Relaxed structures: GaTe

In GaTe, one Te atom in 16 was replaced by B or N. All runs used one cell of 32 atoms, in which the atoms and the lattice relaxed.

B substituting for Te in GaTe (Fm-3m), 1 in 16, relaxed in r2SCAN:
{"group": "R3m", "cell": {"a": 16.369, "c": 10.024}, "sites": [["B", "3a", 0, 0, 0.4986], ["Ga", "3a", 0, 0, 0], ["Ga", "9b", 0.0661, 0.1322, 0.6312], ["Ga", "9b", 0.1334, 0.0667, 0.3657], ["Ga", "9b", 0.1668, 0.3335, 0.3337], ["Ga", "18c", 0.0834, 0.4166, 0.6665], ["Te", "9b", 0.0829, 0.1659, 0.1692], ["Te", "9b", 0.1653, 0.0826, 0.831], ["Te", "9b", 0.1672, 0.3344, 0.8349], ["Te", "18c", 0.0002, 0.2483, 0.5008]]}

B substituting for Te in GaTe (Fm-3m), 1 in 16, relaxed in PBEsol:
{"group": "R3m", "cell": {"a": 16.204, "c": 9.923}, "sites": [["B", "3a", 0, 0, 0.4993], ["Ga", "3a", 0, 0, 0.9994], ["Ga", "9b", 0, 0.5, 0.9994], ["Ga", "9b", 0.0666, 0.1332, 0.6326], ["Ga", "9b", 0.1333, 0.0666, 0.3661], ["Ga", "18c", 0, 0.25, 0.9994], ["Te", "9b", 0.0828, 0.1656, 0.1681], ["Te", "9b", 0.1656, 0.0828, 0.8306], ["Te", "9b", 0.1667, 0.3333, 0.8327], ["Te", "18c", 0, 0.2484, 0.4994]]}

B substituting for Te in GaTe (Fm-3m), 1 in 16, relaxed in HSE06:
{"group": "R3m", "cell": {"a": 16.336, "c": 10.004}, "sites": [["B", "3a", 0, 0, 0.4991], ["Ga", "3a", 0, 0, 0.9994], ["Ga", "9b", 0.0665, 0.1329, 0.632], ["Ga", "9b", 0.1332, 0.0666, 0.3658], ["Ga", "9b", 0.1667, 0.3334, 0.3328], ["Ga", "18c", 0.0833, 0.4166, 0.666], ["Te", "9b", 0.0828, 0.1656, 0.1684], ["Te", "9b", 0.1655, 0.0827, 0.8304], ["Te", "9b", 0.1668, 0.3336, 0.8331], ["Te", "18c", 0, 0.2483, 0.4996]]}

N substituting for Te in GaTe (Fm-3m), 1 in 16, relaxed in r2SCAN:
{"group": "R3m", "cell": {"a": 16.421, "c": 10.225}, "sites": [["Ga", "3a", 0, 0, 0.0071], ["Ga", "9b", 0.0003, 0.5002, 0.0085], ["Ga", "9b", 0.0632, 0.1264, 0.6233], ["Ga", "9b", 0.1818, 0.0909, 0.3197], ["Ga", "18c", 0.0848, 0.4182, 0.6666], ["N", "3a", 0, 0, 0.5603], ["Te", "9b", 0.0033, 0.5016, 0.5015], ["Te", "9b", 0.0831, 0.1662, 0.1801], ["Te", "9b", 0.1647, 0.0824, 0.8388], ["Te", "18c", 0.0915, 0.4239, 0.1767]]}

N substituting for Te in GaTe (Fm-3m), 1 in 16, relaxed in PBEsol:
{"group": "R3m", "cell": {"a": 16.263, "c": 10.073}, "sites": [["Ga", "3a", 0, 0, 0.0079], ["Ga", "9b", 0.0003, 0.5002, 0.0097], ["Ga", "9b", 0.0634, 0.1268, 0.6268], ["Ga", "9b", 0.1822, 0.0911, 0.3207], ["Ga", "18c", 0.0013, 0.2499, 0.0018], ["N", "3a", 0, 0, 0.5563], ["Te", "9b", 0.0054, 0.5027, 0.4974], ["Te", "9b", 0.0832, 0.1664, 0.1788], ["Te", "9b", 0.1647, 0.0824, 0.8377], ["Te", "18c", 0.0902, 0.4225, 0.1757]]}

N substituting for Te in GaTe (Fm-3m), 1 in 16, relaxed in HSE06:
{"group": "R3m", "cell": {"a": 16.403, "c": 10.217}, "sites": [["Ga", "3a", 0, 0, 0.009], ["Ga", "9b", 0.0002, 0.5001, 0.0104], ["Ga", "9b", 0.0633, 0.1266, 0.6217], ["Ga", "9b", 0.1835, 0.0918, 0.3185], ["Ga", "18c", 0.0007, 0.2484, 0.9997], ["N", "3a", 0, 0, 0.5608], ["Te", "9b", 0.0045, 0.5023, 0.499], ["Te", "9b", 0.0832, 0.1664, 0.182], ["Te", "9b", 0.164, 0.082, 0.8381], ["Te", "18c", 0.0927, 0.4247, 0.1777]]}
